Relaxed structures: amorphous Zn49In24Sn14Ga13 oxide

A learned potential made each cell by melting and quenching, and DFT then relaxed it at 0 K.

A cell of the glass, with its volume free (Ga6In10O57Sn6Zn21), relaxed in r2SCAN+rVV10:
100
Lattice="10.7353 0 0 0 10.7353 0 0 0 10.7353" pbc="T T T"
O 3.324 9.019 0.107
O 1.867 0.788 0.182
Zn 4.168 5.141 0.187
Sn 5.933 2.301 0.296
O 0.042 3.477 0.518
Zn 7.65 9.182 0.477
O 10.041 0.447 0.87
O 5.717 4.229 0.853
O 8.801 5.499 0.857
O 1.279 6.491 0.926
O 7.985 2.409 1.042
In 6.785 6.001 0.95
Ga 4.724 8.285 1.019
Zn 1.558 4.576 1.072
O 9.223 8.118 1.193
Zn 0.654 1.849 1.355
O 4.552 6.511 1.527
In 2.791 10.406 1.721
Zn 9.254 3.839 1.874
O 4.831 1.564 1.952
O 7.563 10.278 2.098
O 1.126 9.297 2.39
O 4.464 9.338 2.502
In 9.779 9.66 2.526
O 2.819 4.221 2.564
Zn 8.95 6.727 2.615
Zn 8.32 1.404 2.655
Zn 1.409 7.445 2.651
O 1.97 1.372 2.822
O 7.005 6.763 2.886
In 5.814 -0.001 3.21
Sn 3.593 2.45 3.439
In 4.435 5.653 3.38
O 10.642 3.494 3.498
O 8.011 4.067 3.518
O 10.592 6.512 3.574
O 9.695 0.604 3.787
O 5.056 3.752 3.961
O 2.622 6.613 3.991
O 7.108 1.388 4.215
Zn 0.476 1.72 4.19
In 1.363 4.892 4.227
O 8.809 8.742 4.277
Ga 6.698 3.151 4.463
O 4.339 0.869 4.589
In 6.947 7.639 4.777
O 2.486 3.218 5.023
O 6.282 9.619 5.067
Zn 8.319 10.602 5.138
In 9.227 4.306 5.178
O 5.168 6.49 5.217
Zn 10.015 7.508 5.161
Zn 3.404 7.31 5.688
O 8.383 6.453 5.873
O 1.009 1.091 5.968
O 0.19 5.082 5.955
O 3.358 9.181 6.029
O 9.068 2.423 6.211
O 6.853 3.914 6.165
Sn 4.906 10.519 6.295
Ga 2.328 2.349 6.613
Zn 5.341 5.096 6.669
O 0.272 8.321 6.676
In 1.731 10.04 6.8
O 2.506 6.159 6.932
O 8.695 10.312 7.025
O 6.216 1.239 7.227
O 3.483 1.008 7.3
Zn 10.14 1.202 7.258
Zn 0.559 6.422 7.267
O 4.049 3.786 7.458
Sn 7.777 2.873 7.7
Ga 8.018 6.112 7.697
O 5.527 9.368 7.892
O 6.232 6.229 7.987
Ga 4.909 2.247 8.198
O 1.53 3.039 8.176
O 8.843 4.536 8.164
Sn 9.796 9.073 8.214
O 0.466 10.627 8.333
Sn 2.606 4.915 8.475
Zn 7.011 10.449 8.481
O 9.021 7.284 8.705
Zn 5.239 7.679 8.773
O 9.234 2.014 8.976
O 0.664 5.562 9.036
O 6.384 3.175 9.078
Zn 10.393 3.763 9.246
O 3.711 6.457 9.438
O 8.651 9.909 9.649
O 0.532 8.416 9.675
Zn 2.469 2.129 9.758
O 4.344 1.779 9.874
Zn 2.247 7.552 10.245
O 6.801 0.628 10.286
O 2.757 4.043 10.311
Zn 0.598 10.221 10.358
Ga 8.647 1.038 10.485
In 10.171 6.765 10.532
O 6.238 7.889 10.699

A cell of the glass, with its volume free (Ga5In11O57Sn6Zn21), relaxed in r2SCAN+rVV10:
100
Lattice="10.8582 0 0 0 10.8582 0 0 0 10.8582" pbc="T T T"
O 6.86 1.812 0.238
Ga 10.176 5.335 0.241
In 8.197 8.405 0.239
Zn 6.95 5.76 0.437
Zn 0.652 2.358 0.466
In 2.597 4.593 0.492
O 9.326 10.096 0.517
O 9.72 1.763 0.639
Zn 3.104 10.536 0.735
O 4.417 3.476 0.804
Zn 1.932 7.503 0.915
O 3.678 6.486 0.996
O 0.989 5.89 1.118
O 6.66 9.678 1.281
In 8.375 3.174 1.365
O 1.679 9.293 1.464
Zn 5.925 0.605 1.572
O 1.533 3.319 1.922
O 7.644 7.161 1.875
O 4.063 0.591 2.004
O 6.83 4.538 1.982
O 9.644 4.84 2.046
In 9.402 0.229 2.453
Ga 5.273 3.621 2.455
O 0.512 0.466 3.005
Zn 0.587 5.045 2.966
Zn 3.877 6.391 3.038
O 8.755 2.044 3.101
Sn 6.767 8.693 3.072
O 5.88 2.069 3.223
O 4.845 7.987 3.225
O 8.69 9.384 3.35
Zn 1.516 9.675 3.345
In 8.223 5.737 3.365
In 0.943 2.29 3.729
O 4.615 4.693 3.801
O 2.17 5.898 3.918
In 4.195 0.88 4.043
O 6.019 10.231 4.198
Zn 7.436 2.249 4.447
O 7.264 7.265 4.532
O 2.775 2.365 4.731
O 0.151 3.924 4.656
O 0.636 8.601 4.664
O 2.929 10.059 4.667
O 9.907 6.385 4.758
Zn 9.569 8.424 4.766
O 7.668 4.235 4.888
Zn 4.427 8.883 4.879
Zn 2.966 4.309 5.002
Zn 5.833 4.583 5.448
In 1.13 6.746 5.553
O 7.758 1.069 5.931
O 4.893 0.983 6.013
In 9.442 4.76 6.037
Ga 6.302 10.63 6.073
Zn 1.618 9.89 6.176
O 10.784 -0.001 6.37
O 5.385 6.195 6.47
Sn 6.957 7.45 6.514
O 5.564 8.902 6.483
O 8.501 8.863 6.46
O 4.556 3.781 6.718
O 2.308 5.234 6.696
Zn 3.578 2.113 6.771
Zn 10.769 1.729 6.988
O 1.302 8.109 7.199
O 8.098 6.004 7.316
O 10.133 3.408 7.429
Ga 9.401 10.17 7.396
O 1.75 2.352 7.621
Ga 7.517 1.53 7.7
O 10.795 5.84 7.692
O 2.876 10.448 7.76
Sn 4.17 5.38 7.913
O 6.59 10.804 8.051
Sn 1.076 4.206 8.188
O 9.12 0.88 8.434
O 6.979 3.013 8.51
Zn 2.83 8.661 8.467
Zn 4.784 10.64 8.617
O 3.969 7.172 8.731
Sn 0.005 7.514 8.692
Zn 7.607 4.877 8.761
Zn 2.377 1.064 8.938
O 10.002 9.278 8.905
O 4.268 1.676 9.124
O 2.823 4.537 9.242
O 5.594 4.914 9.491
O 1.464 8.182 9.917
Sn 5.507 2.934 9.966
O 0.411 4.029 10.147
O 6.767 7.324 10.088
O 4.092 9.614 10.185
Zn 8.548 0.858 10.277
O 9.788 7.038 10.373
O 8.425 4.629 10.535
O 1.552 0.739 10.61
In 4.812 7.723 10.55
In 0.397 9.881 10.666

A cell of the glass, with its volume free (Ga6In10O57Sn6Zn21), relaxed in r2SCAN+rVV10:
100
Lattice="10.8124 0 0 0 10.8124 0 0 0 10.8124" pbc="T T T"
O 3.527 2.779 0.123
O 1.443 7.17 0.077
O 0.51 4.37 0.321
In 9.599 0.711 0.477
O 3.715 5.765 0.541
Zn 8.381 7.265 0.462
In 5.98 9.659 0.529
O 5.062 0.691 0.57
Zn 0.318 8.664 0.619
In 9.101 4.377 0.724
Zn 5.637 5.409 0.759
O 8.349 2.4 1.005
O 4.126 8.651 0.978
Zn 6.299 2.09 1.148
O 1.11 1.215 1.249
O 9.235 8.792 1.228
O 7.453 5.855 1.28
Zn 1.867 5.313 1.43
Zn 2.779 2.116 1.824
O 5.929 3.879 1.884
O 1.15 8.883 2.426
O 2.826 3.954 2.531
O 6.6 9.651 2.543
O 9.542 0.292 2.562
Zn 3.064 8.424 2.619
Zn 0.827 10.807 2.711
O 9.114 4.182 2.878
Zn 7.298 5.026 3.006
Sn 8.499 9.397 3.076
O 6.471 1.702 3.155
In 8.47 2.127 3.193
Zn 4.792 3.182 3.231
O 1.013 5.852 3.156
O 3.695 1.471 3.384
Zn 0.122 7.484 3.585
In 5.279 0.124 3.732
O 3.669 6.816 3.771
O 8.98 7.64 3.806
O 3.842 9.459 4.115
Sn 2.577 5.059 4.186
Zn 10.3 4.073 4.479
O 1.108 0.254 4.596
O 6.727 5.653 4.661
Zn 2.365 1.78 4.76
O 4.258 4.119 4.829
O 9.371 2.396 4.981
O 8.554 10.317 4.952
O 1.354 3.534 5.065
Sn 4.587 7.897 5.187
O 6.52 8.403 5.273
O 0.525 7.96 5.446
Zn 1.846 9.474 5.503
O 9.759 5.577 5.594
In 8.126 6.867 5.655
O 5.722 0.412 5.767
In 10.156 0.688 5.787
Ga 5.553 4.903 5.837
O 2.184 5.735 6.066
Ga 0.428 6.202 6.38
Sn 7.145 9.996 6.437
O 3.132 2.058 6.5
O 3.208 8.528 6.583
O 4.766 6.435 6.663
Zn 5.013 1.903 6.829
O 6.057 3.565 6.949
O 0.632 10.206 7.112
O 0.256 1.931 7.212
Sn 1.839 3.409 7.229
Zn 10.554 8.552 7.198
O 8.63 8.469 7.254
O 7.381 6.005 7.503
Ga 2.963 6.682 7.547
O 8.273 0.316 7.704
O 0.187 4.514 7.821
O 5.898 9.233 7.896
O 0.96 7.155 7.974
Zn 3.986 9.549 8.127
Zn 9.781 2.995 8.238
Ga 6.953 4.401 8.338
O 2.761 4.941 8.442
In 6.001 7.18 8.539
Sn 0.979 0.526 8.72
O 5.317 1.47 8.703
O 2.146 2.229 8.948
Zn 7.2 1.413 9.044
O 3.88 7.604 8.981
O 8.093 3.192 9.062
In 8.512 9.469 9.157
O 2.862 10.587 9.287
O 5.721 5.175 9.53
In 0.485 5.79 9.517
O 10.471 1.764 9.746
Ga 3.94 1.271 9.898
Zn 3.878 4.368 9.889
O 10.562 9.899 9.885
O 9.348 5.987 10.176
O 7.013 8.198 10.152
O 7.706 0.071 10.474
Zn 1.264 2.696 10.658
Ga 3.281 7.445 10.717

A cell of the glass, with its volume free (Ga6In10O57Sn6Zn21), relaxed in r2SCAN+rVV10:
100
Lattice="10.7549 0 0 0 10.7549 0 0 0 10.7549" pbc="T T T"
O 10.536 6.532 0.013
O 6.926 10.122 0.377
O 8 4.121 0.47
Zn 5.918 6.368 0.486
Ga 3.965 9.461 0.465
O 7.584 7.297 0.582
Zn 8.824 10.601 0.57
O 3.088 3.352 0.817
Zn 1.501 7.247 0.805
Zn 8.959 5.838 0.905
Ga 1.367 3.961 0.975
O 6.066 1.899 1.211
In 3.918 1.478 1.447
Zn 10.659 1.452 1.628
Ga 6.609 3.65 1.579
O 5.296 4.956 1.577
Zn 7.477 8.722 1.905
O 1.817 1.03 1.974
O 1.623 5.451 2.068
O 3.999 10.11 2.244
O 9.03 0.709 2.427
O 0.414 3.137 2.453
O 1.462 8.211 2.486
Zn 1.857 9.992 2.548
O 9.315 8.675 2.743
O 9.228 5.44 2.813
Zn 7.057 1.087 2.869
In 3.62 4.92 2.908
O 3.934 2.515 3.324
O 6.987 9.877 3.331
O 7.029 3.158 3.351
Sn 0.231 4.794 3.63
In 1.897 2.073 3.84
Zn 9.289 7.195 3.919
O 3.401 6.802 3.985
Zn 5.154 9.981 4.002
Sn 9.252 10.216 4.062
Zn 8.011 4.514 4.25
Ga 1.745 7.571 4.161
O 0.581 10.631 4.185
O 2.015 4.168 4.433
O 5.159 4.812 4.392
O 0.282 6.496 4.654
O 6.115 1.027 4.79
Sn 5.376 2.879 4.807
O 9.806 3.895 5.134
O 8.196 6.191 5.266
O 3.763 10.103 5.356
O 8.932 0.852 5.536
In 4.684 6.424 5.586
O 5.714 8.326 5.58
O 8.922 8.828 5.573
O 1.495 8.406 5.823
O 1.405 1.92 5.86
In 1.777 10.558 6.039
Zn 10.222 2.177 6.053
O 4.055 2.703 6.268
O 6.813 3.295 6.345
In 2.359 3.871 6.577
Sn 7.45 7.675 6.55
In 7.246 1.228 6.681
In 9.514 5.259 6.8
Zn 10.432 8.547 6.846
O 3.365 5.667 6.996
O 6.209 6.087 7.021
Zn 1.896 6.874 7.031
Sn 4.732 9.523 7.081
O 0.727 5.074 7.429
O 5.582 0.473 7.719
O 9.113 7.198 7.68
O 0.421 10.176 7.735
O 2.996 10.612 7.873
Zn 3.991 1.671 7.956
O 10.215 2.24 8
Sn 6.351 4.391 8.049
O 3.578 8.141 8.028
O 6.551 8.766 8.017
O 8.321 4.519 8.396
O 0.922 7.721 8.497
O 2.748 3.054 8.606
Zn 9.74 0.326 8.723
O 7.905 1.351 8.766
Ga 1.92 9.32 8.804
Zn 1.029 2.533 8.938
O 5.464 2.917 9.119
Zn 0.884 5.621 9.323
Ga 3.995 6.884 9.302
O 5.271 5.508 9.47
Zn 9.917 7.79 9.483
In 9.031 3.027 9.719
O 9.138 9.461 9.739
Zn 7.215 8.691 9.811
In 6.184 0.98 9.924
Zn 3.885 4.064 9.943
O 0.314 3.858 10.249
O 2.632 5.967 10.167
O 4.219 0.386 10.405
O 9.986 1.298 10.601
O 4.858 7.954 10.639
O 2.207 9.061 10.632

A cell of the glass, with its volume free (Ga5In11O57Sn6Zn21), relaxed in r2SCAN+rVV10:
100
Lattice="10.7956 0 0 0 10.7956 0 0 0 10.7956" pbc="T T T"
O 8.056 6.169 0.128
Sn 0.913 3.896 0.207
O 6.771 0.981 0.252
O 10.628 2.128 0.336
O 4.125 7.831 0.448
Sn 5.947 6.719 0.582
O 2.468 0.403 0.668
Sn 6.311 2.973 0.719
O 0.096 7.359 0.735
O 9.029 10.299 0.794
Zn 2.357 7.125 1.009
O 5.335 4.774 1.13
Ga 9.477 6.279 1.328
Zn 10.451 9.143 1.314
In 7.043 10.051 1.372
O 4.598 2.299 1.559
O 10.332 4.695 1.635
Zn 0.934 1.2 1.842
Zn 9.251 3.061 1.832
Ga 3.83 0.679 1.9
O 1.845 3.197 1.868
O 5.124 10.229 2.2
Zn 4.25 8.573 2.33
O 2.866 5.806 2.405
O 7.388 2.919 2.486
In 3.747 3.952 2.507
O 5.934 7.442 2.536
O 2.395 8.328 2.766
O 0.169 10.251 2.76
O 9.045 7.026 2.958
O 10.342 2.171 3.195
O 2.672 0.767 3.329
O 7.653 10.083 3.538
Zn 0.971 3.369 3.727
Zn 7.59 8.05 3.65
Sn 1.921 6.642 3.902
O 5.244 4.549 3.96
In 9.581 0.423 4.077
Zn 5.219 6.492 4.109
In 1.702 9.884 4.224
O 5.517 1.599 4.324
Zn 9.588 5.715 4.251
Sn 6.739 3.221 4.363
O 2.844 3.387 4.49
O 0.665 5.171 4.47
Ga 6.644 0.25 4.837
Zn 3.61 1.533 4.808
O 8.348 4.311 4.895
O 0.912 7.965 4.995
O 3.502 6.495 5.168
O 6.734 7.12 5.172
O 8.084 1.539 5.277
O 0.406 0.387 5.365
O 3.343 9.574 5.483
In 3.996 4.373 5.895
O 8.703 9.459 6.032
O 9.571 6.261 6.182
Zn 9.104 3.017 6.309
O 6.052 3.817 6.3
O 6.07 10.306 6.398
In 7.58 5.647 6.534
Zn 6.897 8.599 6.487
O 0.172 3.184 6.595
Zn 0.384 5.075 6.634
In 10.226 8.164 6.62
O 3.368 1.562 6.707
In 2.605 7.966 6.664
In 1.294 1.453 6.857
Zn 4.172 10.495 7.036
O 1.036 9.309 7.249
Zn 8.373 0.063 7.296
O 1.283 6.507 7.551
O 3.937 5.324 7.665
O 8.264 4.137 7.832
O 7.115 7.268 7.861
Zn 6.611 3.078 8.024
O 4.143 8.484 7.975
Zn 5.161 6.89 8.104
O 7.445 1.316 8.379
O 1.314 0.775 8.807
O 9.888 7.87 8.809
O 9.625 10.637 8.781
Ga 0.512 9.879 8.903
O 4.104 0.119 9.179
Zn 5.821 0.855 9.338
Sn 0.687 6.809 9.472
Zn 8.119 7.832 9.524
O 5.43 2.948 9.593
In 3.952 4.548 9.61
Zn 8.661 4.697 9.64
O 10.587 4.963 9.623
O 5.568 5.876 9.638
Ga 2.729 1.247 9.848
Zn 3.619 9.041 9.793
O 2.476 3.083 9.857
O 1.62 8.662 9.876
In 8.905 1.169 10.217
O 2.154 5.657 10.461
O 6.787 8.507 10.747
O 8.185 3.2 10.763

A cell of the glass, with its volume free (Ga6In10O57Sn6Zn21), relaxed in r2SCAN+rVV10:
100
Lattice="10.8095 0 0 0 10.8095 0 0 0 10.8095" pbc="T T T"
O 5.35 6.721 0.148
In 6.735 1.134 0.154
O 9.459 7.249 0.316
O 6.683 9.765 0.264
Sn 4.192 3.53 0.548
O 4.655 1.627 0.636
O 3.535 9.502 0.872
Zn 1.265 5.089 0.97
O 1.537 1.106 1.061
In 6.587 5.449 1.138
O 8.314 4.507 1.268
In 5.465 8.494 1.288
Zn 3.406 0.497 1.559
O 2.513 3.634 1.604
O 10.72 3.703 1.56
In 0.342 10.254 1.618
Ga 2.594 7.788 1.816
Ga 8.817 7.988 1.809
O 9.198 9.761 1.909
O 6.99 1.217 2.25
O 5.006 4.499 2.178
Ga 1.044 2.462 2.321
O 7.079 7.333 2.312
O 1.772 6.168 2.547
O 4.199 7.728 2.735
Zn 9.432 4.636 2.79
O 1.413 8.905 2.779
Zn 8.541 0.43 2.958
O 10.598 1.177 3.036
O 9.488 6.787 3.116
Zn 2.939 4.657 3.286
O 3.685 0.399 3.51
Zn 5.607 1.062 3.525
Zn 0.455 6.673 3.932
O 1.822 2.989 4.01
Zn 5.644 4.352 4.1
O 7.583 4.727 4.183
Zn 2.4 9.745 4.217
Sn 7.796 6.81 4.296
O 10.41 4.745 4.471
Zn 4.305 7.108 4.54
O 8.266 8.696 4.613
O 5.065 2.612 4.704
O 8.835 0.518 4.886
Ga 10.579 1.083 4.917
O 3.912 5.199 4.854
In 3.119 1.796 5.117
O 1.377 0.287 5.337
O 6.15 0.271 5.348
O 6.06 6.79 5.28
O 3.385 8.577 5.447
Zn 0.905 3.847 5.624
O 0.587 7.434 5.673
In 8.924 4.172 5.879
Sn 7.759 10.014 5.941
Zn 4.671 9.849 6.133
O 10.249 2.443 6.155
Zn 6.059 1.981 6.308
O 8.447 6.333 6.319
O 3.691 0.604 6.737
Zn 3.951 4.612 6.759
Zn 2.211 7.68 6.753
O 2.32 3.421 6.913
Ga 10.239 6.725 6.894
O 6.233 8.943 6.854
O 7.683 2.942 7.093
Ga 6.619 7.021 7.078
O 10.746 4.961 7.199
Zn 1.845 0.073 7.294
O 5.047 3.005 7.691
O 8.568 10.393 7.722
O 5.539 5.594 7.81
O 2.676 6.048 7.788
In 9.308 1.629 8.047
O 1.726 9.044 8.026
O 0.217 0.497 8.333
Zn 4.334 1.338 8.519
Sn 1.45 4.466 8.537
O 10.125 7.63 8.476
Zn 10.439 9.509 8.516
Sn 6.605 3.975 8.572
O 7.158 7.566 8.757
O 6.097 0.701 8.944
O 4.357 8.569 8.973
In 6.362 9.447 8.997
O 8.326 4.848 9.076
O 0.288 2.935 9.274
O 2.833 0.513 9.364
In 4.064 6.462 9.374
Zn 8.617 6.723 9.522
O 3.223 4.418 9.809
Sn 2.685 9.334 9.813
Zn 1.168 1.341 9.897
O 8.448 2.035 9.969
O 0.449 5.403 10.075
Zn 0.39 7.398 10.259
O 5.996 3.828 10.463
In 9.54 3.808 10.533
O 0.693 9.464 10.498
O 2.392 7.346 10.748
